Relaxed surfaces of Ti8SbNb3O26 (P1)

Miller indices refer to the conventional cell with roughly a = 16.5 Å, b = 4.7 Å, c = 5.5 Å, alpha = 90.0°, beta = 92.3°, gamma = 81.8°. A slab's termination, or an adsorbate's site, needn't be the most stable one. Unless it was free, the lattice is the bulk crystal's, which may come from another functional.

A (010) slab (6 Nb, 52 O, 2 Sb and 16 Ti atoms), relaxed in r2SCAN with the first 34 atoms held:
76
Lattice="5.4778 0 0 -0.5972 16.3126 0 0 0 24.8307" pbc="T T F"
O 2.089 10.995 9.248
O 1.609 6.039 9.37
Nb 3.811 15.509 9.418
O 0.476 8.553 9.585
O 0.059 3.579 9.691
Ti 2.14 12.81 9.772
O 4.137 1.003 9.979
O 4.349 6.125 9.95
O 2.778 3.668 10.345
Ti 0.527 10.441 10.256
Ti 4.366 7.894 10.54
O 2.134 14.715 10.452
O 1.39 1.04 10.817
O 0.535 12.24 10.828
Ti 2.648 5.564 10.97
O 4.868 14.812 11.081
Nb 1.008 2.823 11.245
O 4.404 9.809 11.206
O 3.281 12.33 11.427
O 2.79 7.369 11.548
O 1.665 9.885 11.775
Sb 1.054 15.659 11.796
O 1.132 4.961 11.88
O 0.049 7.46 12.132
O 4.982 2.66 12.248
Ti 4.778 13.113 12.224
O 3.875 5.053 12.521
Ti 3.273 10.65 12.488
O 3.262 0.036 12.601
O 2.229 2.734 12.806
O 1.011 13.992 12.921
Ti 1.571 8.299 12.973
O 0.529 0.111 13.213
Ti -0.043 5.835 13.187
O 1.467 0.366 6.059
O -0.182 13.84 6.283
O 3.531 11.517 6.77
O 0.931 3.969 6.937
Nb 0.998 2.107 6.966
O 1.916 9.097 7.121
Sb 1.02 15.053 7.137
O 0.27 6.728 7.408
O 4.795 1.796 7.489
Ti 4.762 12.485 7.623
O 2.761 15.52 7.775
O 3.931 4.305 7.917
Ti 3.136 10.081 7.959
O 2.158 1.939 8.35
Ti 0.077 5.18 8.312
O 1.151 13.297 8.272
Ti 1.519 7.698 8.373
O 4.984 10.87 8.647
O -0.046 15.763 8.55
O 3.794 13.384 8.92
Nb 3.807 2.794 9.037
O 3.311 8.465 9.014
O 4.919 11.526 13.288
O 3.856 13.992 13.509
O 3.274 9.151 13.702
Nb 3.79 3.358 13.781
O 2.263 11.617 13.907
O 1.71 6.705 14.002
Nb 3.723 16.211 14.06
O -0.04 4.347 14.261
O 0.628 9.185 14.312
Ti 2.094 13.539 14.385
O 4.558 6.879 14.595
O 4.112 1.645 14.705
Ti 0.487 11.156 14.767
O 2.999 4.448 15.232
Ti 2.969 6.26 15.232
Ti 4.285 8.772 15.216
O 2.615 15.141 15.22
O 0.832 12.805 15.498
O 4.724 10.393 15.927
O 3.106 7.818 16.276

A (010) slab (6 Nb, 52 O, 2 Sb and 16 Ti atoms), relaxed in r2SCAN with the first 22 atoms held:
76
Lattice="5.4778 0 0 -0.5972 16.3126 0 0 0 24.8307" pbc="T T F"
O 1.467 0.366 6.057
O -0.182 13.84 6.281
O 3.531 11.517 6.767
O 0.931 3.969 6.934
Nb 0.998 2.107 6.963
O 1.916 9.097 7.119
Sb 1.02 15.053 7.135
O 0.27 6.728 7.406
O 4.795 1.796 7.487
Ti 4.762 12.485 7.621
O 2.761 15.52 7.773
O 3.931 4.305 7.915
Ti 3.136 10.081 7.957
O 2.158 1.939 8.348
Ti 0.077 5.18 8.309
O 1.151 13.297 8.27
Ti 1.519 7.698 8.371
O -0.046 15.763 8.548
O 4.984 10.87 8.645
O 3.794 13.384 8.918
Nb 3.807 2.794 9.034
O 3.311 8.465 9.012
O 2.15 10.989 9.24
O 1.693 5.944 9.279
Nb 3.77 15.559 9.415
O 0.513 8.556 9.586
O 0.078 3.424 9.729
Ti 2.111 12.836 9.782
O 4.125 0.961 9.94
O 4.387 6.074 9.914
Ti 0.394 10.46 10.246
O 2.792 3.607 10.413
Ti 4.336 7.821 10.493
O 2.138 14.768 10.46
O 0.575 12.264 10.792
O 1.365 1.038 10.936
Ti 2.691 5.517 10.923
O 4.866 14.834 11.067
O 4.419 9.824 11.18
O 3.292 12.317 11.401
Nb 1.013 2.83 11.452
O 2.794 7.344 11.483
O 1.683 9.884 11.749
O 1.118 4.936 11.784
Sb 0.995 15.686 11.853
O 0.064 7.484 12.052
Ti 4.734 13.159 12.173
O 4.979 2.615 12.401
Ti 3.183 10.679 12.484
O 3.232 0.064 12.64
O 3.801 5.047 12.56
Ti 1.475 8.27 12.839
O 1.067 13.974 12.894
O 2.253 2.822 12.975
Ti -0.012 5.648 13.171
O 4.91 11.567 13.256
O -0.042 16.273 13.447
O 3.825 14.013 13.483
O 3.268 9.147 13.647
O 1.687 6.665 13.908
O 2.253 11.616 13.889
Nb 3.781 3.316 13.961
Nb 3.673 16.163 14.113
O 0.604 9.184 14.236
O 0.022 4.298 14.31
Ti 2.071 13.512 14.387
O 4.573 6.851 14.481
Ti 0.438 11.141 14.723
O 4.081 1.616 14.819
Ti 2.975 6.284 15.132
Ti 4.296 8.757 15.103
O 3.043 4.447 15.323
O 2.613 15.095 15.275
O 0.806 12.787 15.479
O 4.683 10.375 15.862
O 3.097 7.782 16.174

A (010) slab with H2O added as an adsorbate (2 H, 6 Nb, 53 O, 2 Sb and 16 Ti atoms), relaxed in r2SCAN with the first 22 atoms held:
79
Lattice="5.4778 0 0 -0.5972 16.3126 0 0 0 24.8307" pbc="T T F"
O 1.467 0.366 6.057
O -0.182 13.84 6.281
O 3.531 11.517 6.767
O 0.931 3.969 6.934
Nb 0.998 2.107 6.963
O 1.916 9.097 7.119
Sb 1.02 15.053 7.135
O 0.27 6.728 7.406
O 4.795 1.796 7.487
Ti 4.762 12.485 7.621
O 2.761 15.52 7.773
O 3.931 4.305 7.915
Ti 3.136 10.081 7.957
O 2.158 1.939 8.348
Ti 0.077 5.18 8.309
O 1.151 13.297 8.27
Ti 1.519 7.698 8.371
O -0.046 15.763 8.548
O 4.984 10.87 8.645
O 3.794 13.384 8.918
Nb 3.807 2.794 9.034
O 3.311 8.465 9.012
O 2.146 10.993 9.242
O 1.704 5.95 9.274
Nb 3.769 15.56 9.418
O 0.516 8.56 9.596
O 0.065 3.434 9.739
Ti 2.116 12.844 9.785
O 4.119 0.966 9.939
O 4.41 6.081 9.904
Ti 0.391 10.486 10.257
O 2.777 3.609 10.414
Ti 4.369 7.809 10.457
O 2.122 14.778 10.452
O 0.556 12.278 10.783
O 1.341 1.056 10.945
Ti 2.675 5.465 10.938
O 4.84 14.833 11.067
O 4.398 9.838 11.174
O 2.776 7.366 11.446
O 3.267 12.328 11.418
Nb 0.984 2.844 11.486
O 1.119 4.964 11.797
O 1.664 9.92 11.754
Sb 0.961 15.691 11.84
O 0.039 7.529 12.075
Ti 4.721 13.125 12.199
O 4.937 2.622 12.403
O 3.817 5.085 12.541
Ti 3.23 10.658 12.511
O 3.194 0.063 12.645
Ti 1.583 8.227 12.67
O 1.055 13.967 12.866
O 2.228 2.852 12.983
Ti -0.028 5.703 13.248
O 4.9 11.552 13.272
O -0.081 16.26 13.446
O 3.79 14.012 13.485
O 3.25 9.146 13.628
O 1.722 6.709 13.855
Nb 3.765 3.344 13.981
O 2.236 11.591 14.007
Nb 3.634 16.161 14.117
O 0.014 4.279 14.305
Ti 2.044 13.494 14.345
O 0.86 9.244 14.408
O 4.625 6.807 14.589
O 4.04 1.626 14.821
H 0.25 8.605 14.819
Ti 0.284 11.211 14.958
Ti 3.015 6.4 15.124
O 3.026 4.539 15.279
O 2.578 15.074 15.269
Ti 2.8 9.534 15.442
O 0.639 12.916 15.436
O 4.292 10.501 15.815
O 2.767 7.91 16.207
O 1.523 10.567 16.488
H 1.866 11.263 17.059

A (010) slab with H2O added as an adsorbate (2 H, 6 Nb, 53 O, 2 Sb and 16 Ti atoms), relaxed in r2SCAN with the first 22 atoms held:
79
Lattice="5.4778 0 0 -0.5972 16.3126 0 0 0 24.8307" pbc="T T F"
O 3.106 7.818 6.057
O 4.724 10.393 6.406
O 0.832 12.805 6.835
O 2.999 4.448 7.101
Ti 2.969 6.26 7.101
Ti 4.285 8.772 7.117
O 2.615 15.141 7.113
O 4.112 1.645 7.628
Ti 0.487 11.156 7.566
O 4.558 6.879 7.738
Ti 2.094 13.539 7.948
O 0.628 9.185 8.021
O -0.04 4.347 8.072
O 1.71 6.705 8.331
Nb 3.723 16.211 8.273
O 2.263 11.617 8.426
Nb 3.79 3.358 8.552
O 3.274 9.151 8.631
O 3.856 13.992 8.824
O 4.919 11.526 9.045
O 0.529 0.111 9.12
Ti -0.043 5.835 9.146
O 2.205 2.846 9.432
Ti 1.509 8.337 9.421
O 1.076 14.022 9.436
O 3.246 0.059 9.727
O 3.782 5.128 9.787
Ti 3.217 10.677 9.822
O 4.93 2.684 10.082
Ti 4.771 13.154 10.138
O 0.047 7.553 10.2
O 1.089 5.004 10.543
O 1.694 9.905 10.548
Sb 1.014 15.706 10.567
O 2.749 7.399 10.843
O 3.318 12.339 10.925
Nb 1.034 2.866 10.957
O 4.419 9.861 11.174
O 4.877 14.818 11.311
Ti 2.686 5.572 11.368
O 1.403 1.085 11.476
O 0.609 12.251 11.538
Ti 4.329 7.827 11.828
O 2.822 3.654 11.943
O 2.149 14.794 11.915
Ti 0.394 10.455 12.128
O 4.369 6.118 12.315
O 4.155 1.002 12.403
Ti 2.141 12.74 12.565
O 0.187 3.467 12.713
O 0.525 8.544 12.724
Nb 3.737 15.6 12.915
O 1.743 5.912 13.121
O 2.198 10.98 13.123
Nb 3.873 2.884 13.318
O 3.315 8.399 13.382
O 3.78 13.417 13.437
O 5.004 10.911 13.725
O -0.073 15.852 13.807
Ti 1.579 7.69 13.903
O 2.237 1.965 13.984
O 1.12 13.312 14.061
Ti 0.317 5.069 14.222
O 4.036 4.362 14.43
Ti 3.193 10.04 14.562
O 2.746 15.561 14.597
Ti 4.727 12.555 14.714
O 4.792 1.827 14.862
O 0.323 6.698 14.977
Sb 0.996 15.039 15.149
O 1.798 9.098 15.203
Nb 1.034 2.005 15.336
O 1.036 3.907 15.536
H 4.721 8.059 15.603
O 3.487 11.571 15.586
O 4.594 9.013 15.786
H 0.041 9.339 15.752
O -0.209 13.873 16.059
O 1.456 0.358 16.283

A (010) slab with H2O added as an adsorbate (2 H, 6 Nb, 53 O, 2 Sb and 16 Ti atoms), relaxed in r2SCAN with the first 22 atoms held:
79
Lattice="5.4778 0 0 -0.5972 16.3126 0 0 0 24.8307" pbc="T T F"
O 3.106 7.818 6.057
O 4.724 10.393 6.406
O 0.832 12.805 6.835
O 2.999 4.448 7.101
Ti 2.969 6.26 7.101
Ti 4.285 8.772 7.117
O 2.615 15.141 7.113
O 4.112 1.645 7.628
Ti 0.487 11.156 7.566
O 4.558 6.879 7.738
Ti 2.094 13.539 7.948
O 0.628 9.185 8.021
O -0.04 4.347 8.072
O 1.71 6.705 8.331
Nb 3.723 16.211 8.273
O 2.263 11.617 8.426
Nb 3.79 3.358 8.552
O 3.274 9.151 8.631
O 3.856 13.992 8.824
O 4.919 11.526 9.045
O 0.529 0.111 9.12
Ti -0.043 5.835 9.146
O 2.22 2.845 9.45
Ti 1.519 8.328 9.42
O 1.076 14.026 9.435
O 3.248 0.053 9.732
O 3.802 5.123 9.802
Ti 3.217 10.677 9.812
O 4.945 2.671 10.072
Ti 4.768 13.155 10.137
O 0.072 7.546 10.212
O 1.109 5 10.547
O 1.695 9.909 10.543
Sb 1.008 15.712 10.563
O 2.791 7.391 10.854
O 3.311 12.339 10.92
Nb 1.031 2.862 10.972
O 4.421 9.853 11.156
O 4.872 14.82 11.305
Ti 2.672 5.572 11.394
O 1.406 1.076 11.494
O 0.597 12.267 11.525
Ti 4.36 7.807 11.862
O 2.143 14.779 11.912
O 2.816 3.647 11.981
Ti 0.389 10.441 12.09
O 4.147 0.999 12.449
O 4.418 6.102 12.365
Ti 2.111 12.825 12.519
O 0.162 3.462 12.697
O 0.562 8.57 12.724
Nb 3.754 15.595 12.934
O 1.76 5.96 13.099
O 2.167 11.002 13.083
Nb 3.864 2.884 13.364
O 3.379 8.433 13.385
O 3.774 13.392 13.44
O 4.99 10.881 13.698
O -0.061 15.82 13.79
Ti 1.567 7.738 13.989
O 2.259 1.962 14.094
Ti 0.277 5.147 14.125
O 1.123 13.307 14.051
O 4.012 4.37 14.443
Ti 3.146 10.126 14.372
O 2.754 15.534 14.598
Ti 4.738 12.533 14.716
O 4.847 1.871 14.956
O 0.327 6.739 14.954
O 1.906 9.115 15.21
Sb 0.995 15.038 15.156
O 1.04 4.026 15.42
Nb 1.071 2.096 15.461
O 3.543 11.508 15.585
O -0.201 13.846 16.056
O 1.468 0.302 16.3
O 1.639 2.566 17.571
H 2.08 3.419 17.674
H 2.171 1.857 17.955

A (010) slab with H2O added as an adsorbate (2 H, 6 Nb, 53 O, 2 Sb and 16 Ti atoms), relaxed in r2SCAN with the first 22 atoms held:
79
Lattice="5.4778 0 0 -0.5972 16.3126 0 0 0 24.8307" pbc="T T F"
O 3.106 7.818 6.057
O 4.724 10.393 6.406
O 0.832 12.805 6.835
O 2.999 4.448 7.101
Ti 2.969 6.26 7.101
Ti 4.285 8.772 7.117
O 2.615 15.141 7.113
O 4.112 1.645 7.628
Ti 0.487 11.156 7.566
O 4.558 6.879 7.738
Ti 2.094 13.539 7.948
O 0.628 9.185 8.021
O -0.04 4.347 8.072
O 1.71 6.705 8.331
Nb 3.723 16.211 8.273
O 2.263 11.617 8.426
Nb 3.79 3.358 8.552
O 3.274 9.151 8.631
O 3.856 13.992 8.824
O 4.919 11.526 9.045
O 0.529 0.111 9.12
Ti -0.043 5.835 9.146
O 2.215 2.844 9.439
Ti 1.525 8.328 9.414
O 1.073 14.017 9.431
O 3.252 0.053 9.729
O 3.791 5.13 9.786
Ti 3.211 10.682 9.813
O 4.946 2.682 10.079
Ti 4.758 13.165 10.142
O 0.06 7.56 10.201
O 1.096 5.002 10.542
O 1.69 9.91 10.554
Sb 1.02 15.709 10.563
O 2.764 7.398 10.836
O 3.291 12.339 10.915
Nb 1.04 2.86 10.967
O 4.425 9.87 11.173
O 4.904 14.807 11.324
Ti 2.666 5.57 11.398
O 1.435 1.076 11.486
O 0.569 12.256 11.552
Ti 4.357 7.787 11.809
O 2.843 3.653 11.94
O 2.164 14.759 11.891
Ti 0.393 10.412 12.122
O 4.386 6.104 12.308
O 4.261 1.02 12.397
Ti 2.074 12.89 12.472
O 0.225 3.469 12.718
O 0.531 8.535 12.747
Nb 3.842 15.628 13.007
O 1.766 5.92 13.123
O 2.161 10.997 13.073
Nb 3.881 2.841 13.305
O 3.341 8.404 13.36
O 3.761 13.404 13.409
O 4.964 10.844 13.756
O 2.262 1.94 13.961
Ti 1.522 7.667 14.012
O -0.027 15.763 13.967
O 1.103 13.269 14.079
Ti 0.352 4.999 14.235
Ti 3.121 10.037 14.274
O 4.075 4.325 14.425
O 2.672 15.638 14.451
Ti 4.805 12.602 14.609
O 4.802 1.797 14.868
O 0.358 6.642 15.004
O 1.885 9.109 15.185
Nb 1.052 1.939 15.322
Sb 1.104 14.948 15.397
O 1.07 3.847 15.534
O 3.532 11.493 15.64
O -0.439 13.872 15.959
H 2.913 11.962 16.223
O 1.471 0.377 16.356
H 3.16 14.314 16.568
O 2.237 14.014 16.659

A (010) slab with NH3 added as an adsorbate (3 H, 1 N, 6 Nb, 52 O, 2 Sb and 16 Ti atoms), relaxed in r2SCAN with the first 22 atoms held:
80
Lattice="5.4778 0 0 -0.5972 16.3126 0 0 0 24.8307" pbc="T T F"
O 3.106 7.818 6.057
O 4.724 10.393 6.406
O 0.832 12.805 6.835
O 2.999 4.448 7.101
Ti 2.969 6.26 7.101
Ti 4.285 8.772 7.117
O 2.615 15.141 7.113
O 4.112 1.645 7.628
Ti 0.487 11.156 7.566
O 4.558 6.879 7.738
Ti 2.094 13.539 7.948
O 0.628 9.185 8.021
O -0.04 4.347 8.072
O 1.71 6.705 8.331
Nb 3.723 16.211 8.273
O 2.263 11.617 8.426
Nb 3.79 3.358 8.552
O 3.274 9.151 8.631
O 3.856 13.992 8.824
O 4.919 11.526 9.045
O 0.529 0.111 9.12
Ti -0.043 5.835 9.146
Ti 1.52 8.329 9.42
O 1.077 14.026 9.434
O 2.223 2.846 9.453
O 3.249 0.053 9.732
O 3.803 5.123 9.803
Ti 3.218 10.678 9.812
O 4.948 2.67 10.07
Ti 4.767 13.156 10.138
O 0.073 7.546 10.212
O 1.109 4.999 10.548
O 1.695 9.909 10.542
Sb 1.008 15.713 10.563
O 2.794 7.391 10.853
O 3.311 12.339 10.92
Nb 1.03 2.86 10.975
O 4.421 9.853 11.155
O 4.871 14.82 11.304
Ti 2.671 5.571 11.394
O 1.408 1.075 11.496
O 0.597 12.268 11.523
Ti 4.361 7.808 11.862
O 2.142 14.78 11.911
O 2.814 3.648 11.986
Ti 0.389 10.442 12.089
O 4.423 6.102 12.369
O 4.149 1.003 12.457
Ti 2.11 12.826 12.518
O 0.157 3.459 12.696
O 0.563 8.574 12.723
Nb 3.752 15.597 12.935
O 1.76 5.969 13.092
O 2.166 11.003 13.083
Nb 3.859 2.884 13.372
O 3.381 8.436 13.383
O 3.773 13.394 13.44
O 4.99 10.882 13.697
O -0.062 15.821 13.785
Ti 1.567 7.742 13.988
O 1.122 13.308 14.049
O 2.269 1.959 14.109
Ti 0.265 5.158 14.106
O 4.004 4.375 14.442
Ti 3.148 10.128 14.37
O 2.753 15.536 14.599
Ti 4.738 12.534 14.715
O 0.323 6.749 14.947
O 4.841 1.89 14.994
O 1.911 9.115 15.212
Sb 0.992 15.039 15.154
O 1.03 4.04 15.389
Nb 1.075 2.106 15.474
O 3.544 11.508 15.587
O -0.201 13.842 16.055
O 1.452 0.294 16.298
H 2.566 3.217 17.501
N 1.73 2.651 17.61
H 1.948 1.817 18.145
H 1.063 3.225 18.111

A (010) slab with NH3 added as an adsorbate (3 H, 1 N, 6 Nb, 52 O, 2 Sb and 16 Ti atoms), relaxed in r2SCAN with the first 22 atoms held:
80
Lattice="5.4778 0 0 -0.5972 16.3126 0 0 0 24.8307" pbc="T T F"
O 1.467 0.366 6.057
O -0.182 13.84 6.281
O 3.531 11.517 6.767
O 0.931 3.969 6.934
Nb 0.998 2.107 6.963
O 1.916 9.097 7.119
Sb 1.02 15.053 7.135
O 0.27 6.728 7.406
O 4.795 1.796 7.487
Ti 4.762 12.485 7.621
O 2.761 15.52 7.773
O 3.931 4.305 7.915
Ti 3.136 10.081 7.957
O 2.158 1.939 8.348
Ti 0.077 5.18 8.309
O 1.151 13.297 8.27
Ti 1.519 7.698 8.371
O -0.046 15.763 8.548
O 4.984 10.87 8.645
O 3.794 13.384 8.918
Nb 3.807 2.794 9.034
O 3.311 8.465 9.012
O 2.151 10.99 9.239
O 1.694 5.941 9.276
Nb 3.77 15.558 9.415
O 0.514 8.551 9.593
O 0.075 3.422 9.734
Ti 2.111 12.834 9.781
O 4.124 0.96 9.939
O 4.395 6.077 9.904
Ti 0.392 10.457 10.247
O 2.784 3.605 10.411
Ti 4.337 7.805 10.488
O 2.139 14.769 10.46
O 0.576 12.264 10.792
O 1.367 1.043 10.943
Ti 2.661 5.513 10.934
O 4.866 14.835 11.07
O 4.419 9.825 11.175
O 3.295 12.318 11.399
Nb 1.018 2.837 11.455
O 2.787 7.337 11.48
O 1.681 9.881 11.744
O 1.113 4.942 11.801
Sb 0.995 15.685 11.853
O 0.05 7.479 12.076
Ti 4.741 13.152 12.174
O 4.984 2.599 12.405
O 3.816 5.032 12.539
Ti 3.188 10.676 12.478
O 3.238 0.058 12.636
Ti 1.486 8.27 12.832
O 1.071 13.969 12.893
O 2.255 2.821 12.979
Ti -0.063 5.683 13.202
O 4.914 11.559 13.252
O 3.832 14.009 13.487
O -0.033 16.265 13.456
O 3.271 9.127 13.616
Nb 3.802 3.297 13.946
O 1.695 6.663 13.928
O 2.264 11.609 13.887
Nb 3.677 16.148 14.109
O 0.625 9.172 14.232
O 0.043 4.299 14.317
Ti 2.074 13.5 14.385
O 4.537 6.801 14.573
Ti 0.441 11.123 14.722
O 4.095 1.602 14.829
Ti 4.288 8.727 15.079
O 3.113 4.433 15.308
Ti 2.834 6.286 15.265
O 2.615 15.088 15.277
O 0.816 12.773 15.482
O 4.703 10.355 15.856
H 0.601 5.159 16.118
O 3.115 7.871 16.217
N 1.222 5.732 16.697
H 0.697 6.502 17.095
H 1.553 5.147 17.455

A (010) slab with NH3 added as an adsorbate (3 H, 1 N, 6 Nb, 52 O, 2 Sb and 16 Ti atoms), relaxed in r2SCAN with the first 22 atoms held:
80
Lattice="5.4778 0 0 -0.5972 16.3126 0 0 0 24.8307" pbc="T T F"
O 1.467 0.366 6.057
O -0.182 13.84 6.281
O 3.531 11.517 6.767
O 0.931 3.969 6.934
Nb 0.998 2.107 6.963
O 1.916 9.097 7.119
Sb 1.02 15.053 7.135
O 0.27 6.728 7.406
O 4.795 1.796 7.487
Ti 4.762 12.485 7.621
O 2.761 15.52 7.773
O 3.931 4.305 7.915
Ti 3.136 10.081 7.957
O 2.158 1.939 8.348
Ti 0.077 5.18 8.309
O 1.151 13.297 8.27
Ti 1.519 7.698 8.371
O -0.046 15.763 8.548
O 4.984 10.87 8.645
O 3.794 13.384 8.918
Nb 3.807 2.794 9.034
O 3.311 8.465 9.012
O 2.151 10.99 9.242
O 1.693 5.944 9.277
Nb 3.775 15.557 9.423
O 0.515 8.557 9.589
O 0.08 3.432 9.725
Ti 2.115 12.842 9.781
O 4.126 0.964 9.939
O 4.382 6.077 9.915
Ti 0.399 10.465 10.248
O 2.793 3.61 10.412
O 2.129 14.768 10.449
Ti 4.332 7.828 10.493
O 0.578 12.267 10.793
O 1.361 1.049 10.918
Ti 2.694 5.522 10.917
O 4.851 14.834 11.064
O 4.419 9.824 11.185
Nb 1.012 2.836 11.448
O 3.302 12.318 11.414
O 2.786 7.349 11.479
O 1.116 4.938 11.781
O 1.686 9.898 11.756
Sb 0.973 15.691 11.826
O 0.054 7.481 12.05
Ti 4.77 13.105 12.229
O 4.975 2.618 12.396
Ti 3.207 10.708 12.492
O 3.216 0.06 12.623
O 3.797 5.052 12.561
Ti 1.463 8.291 12.819
O 1.067 13.981 12.871
O 2.252 2.823 12.969
Ti -0.011 5.645 13.163
O 4.92 11.558 13.283
O -0.047 16.275 13.433
O 3.823 14.023 13.493
O 3.24 9.143 13.64
O 1.678 6.671 13.899
O 2.254 11.644 13.907
Nb 3.784 3.309 13.955
Nb 3.664 16.156 14.088
O 0.572 9.171 14.239
O 0.019 4.297 14.31
Ti 2.068 13.53 14.356
O 4.567 6.842 14.482
O 4.079 1.613 14.811
Ti 0.512 11.131 14.888
Ti 4.296 8.743 15.046
Ti 2.96 6.276 15.114
O 3.036 4.447 15.319
O 2.601 15.106 15.269
O 0.758 12.853 15.465
O 4.593 10.373 15.863
O 3.077 7.784 16.166
H 2.73 10.854 16.548
N 1.777 10.495 16.594
H 1.878 9.484 16.681
H 1.336 10.847 17.437

A (010) slab with NH3 added as an adsorbate (3 H, 1 N, 6 Nb, 52 O, 2 Sb and 16 Ti atoms), relaxed in r2SCAN with the first 22 atoms held:
80
Lattice="5.4778 0 0 -0.5972 16.3126 0 0 0 24.8307" pbc="T T F"
O 3.106 7.818 6.057
O 4.724 10.393 6.406
O 0.832 12.805 6.835
O 2.999 4.448 7.101
Ti 2.969 6.26 7.101
Ti 4.285 8.772 7.117
O 2.615 15.141 7.113
O 4.112 1.645 7.628
Ti 0.487 11.156 7.566
O 4.558 6.879 7.738
Ti 2.094 13.539 7.948
O 0.628 9.185 8.021
O -0.04 4.347 8.072
O 1.71 6.705 8.331
Nb 3.723 16.211 8.273
O 2.263 11.617 8.426
Nb 3.79 3.358 8.552
O 3.274 9.151 8.631
O 3.856 13.992 8.824
O 4.919 11.526 9.045
O 0.529 0.111 9.12
Ti -0.043 5.835 9.146
O 2.214 2.84 9.435
Ti 1.517 8.316 9.417
O 1.071 14.016 9.43
O 3.256 0.049 9.734
O 3.79 5.129 9.786
Ti 3.22 10.681 9.801
O 4.945 2.68 10.076
O 0.061 7.554 10.204
Ti 4.743 13.163 10.153
O 1.097 4.999 10.539
O 1.69 9.917 10.546
Sb 1.022 15.701 10.56
O 2.763 7.401 10.843
O 3.288 12.337 10.934
Nb 1.041 2.855 10.963
O 4.425 9.853 11.142
O 4.893 14.808 11.317
Ti 2.667 5.572 11.39
O 1.431 1.069 11.483
O 0.571 12.28 11.562
O 2.839 3.651 11.934
Ti 4.337 7.802 11.853
O 2.147 14.753 11.907
Ti 0.415 10.402 12.054
O 4.384 6.104 12.321
O 4.261 1.021 12.387
Ti 2.06 12.871 12.531
O 0.219 3.465 12.711
O 0.542 8.544 12.728
Nb 3.831 15.627 12.969
O 1.762 5.918 13.116
O 2.137 11.013 13.093
Nb 3.882 2.857 13.302
O 3.346 8.412 13.388
O 3.743 13.396 13.427
O 4.952 10.839 13.657
O 2.257 1.944 13.954
Ti 1.543 7.691 13.993
O -0.049 15.748 13.966
Ti 0.342 5.038 14.215
O 1.092 13.268 14.209
O 4.064 4.336 14.419
Ti 3.096 10.099 14.367
O 2.667 15.666 14.419
Ti 4.73 12.462 14.591
O 4.798 1.807 14.863
O 0.359 6.657 14.994
O 1.853 9.096 15.201
Nb 1.048 1.978 15.31
Sb 1.114 14.986 15.359
O 1.063 3.871 15.528
O 3.534 11.498 15.557
O -0.488 13.907 16.044
O 1.456 0.399 16.353
H 4.112 14.26 16.382
H 2.229 13.191 16.799
N 2.349 14.203 16.777
H 2.071 14.563 17.685

A (010) slab with NH3 added as an adsorbate (3 H, 1 N, 6 Nb, 52 O, 2 Sb and 16 Ti atoms), relaxed in r2SCAN with the first 22 atoms held:
80
Lattice="5.4778 0 0 -0.5972 16.3126 0 0 0 24.8307" pbc="T T F"
O 3.106 7.818 6.057
O 4.724 10.393 6.406
O 0.832 12.805 6.835
O 2.999 4.448 7.101
Ti 2.969 6.26 7.101
Ti 4.285 8.772 7.117
O 2.615 15.141 7.113
O 4.112 1.645 7.628
Ti 0.487 11.156 7.566
O 4.558 6.879 7.738
Ti 2.094 13.539 7.948
O 0.628 9.185 8.021
O -0.04 4.347 8.072
O 1.71 6.705 8.331
Nb 3.723 16.211 8.273
O 2.263 11.617 8.426
Nb 3.79 3.358 8.552
O 3.274 9.151 8.631
O 3.856 13.992 8.824
O 4.919 11.526 9.045
O 0.529 0.111 9.12
Ti -0.043 5.835 9.146
O 2.214 2.839 9.435
Ti 1.514 8.325 9.421
O 1.073 14.019 9.432
O 3.252 0.051 9.731
O 3.79 5.127 9.788
Ti 3.214 10.675 9.811
O 4.943 2.68 10.079
Ti 4.757 13.156 10.141
O 0.06 7.552 10.206
O 1.098 4.997 10.544
O 1.69 9.911 10.549
Sb 1.016 15.707 10.56
O 2.764 7.4 10.849
O 3.296 12.338 10.923
Nb 1.041 2.861 10.96
O 4.422 9.857 11.161
O 4.888 14.812 11.313
Ti 2.671 5.58 11.391
O 1.424 1.075 11.482
O 0.577 12.267 11.549
O 2.84 3.65 11.946
Ti 4.347 7.803 11.854
O 2.148 14.765 11.904
Ti 0.393 10.42 12.101
O 4.384 6.105 12.322
O 4.224 1.014 12.392
Ti 2.085 12.856 12.506
O 0.221 3.456 12.718
O 0.545 8.54 12.743
Nb 3.8 15.62 12.952
O 1.765 5.914 13.124
O 2.155 11.001 13.079
Nb 3.891 2.871 13.31
O 3.354 8.413 13.392
O 3.76 13.4 13.419
O 4.971 10.849 13.707
O -0.049 15.796 13.897
O 2.267 1.936 13.968
Ti 1.56 7.697 13.999
O 1.127 13.268 14.122
Ti 0.367 5.034 14.239
O 4.08 4.341 14.435
Ti 3.113 10.113 14.362
O 2.691 15.614 14.482
Ti 4.72 12.527 14.663
O 4.807 1.802 14.866
O 0.392 6.646 15.02
O 1.876 9.103 15.205
Nb 1.057 1.951 15.316
Sb 1.049 14.964 15.271
O 1.077 3.843 15.545
O 3.488 11.538 15.568
O -0.396 13.882 16.01
O 1.47 0.336 16.338
H 2.358 13.037 16.623
H 3.334 14.343 16.641
N 2.352 14.051 16.769
H 2.031 14.257 17.709
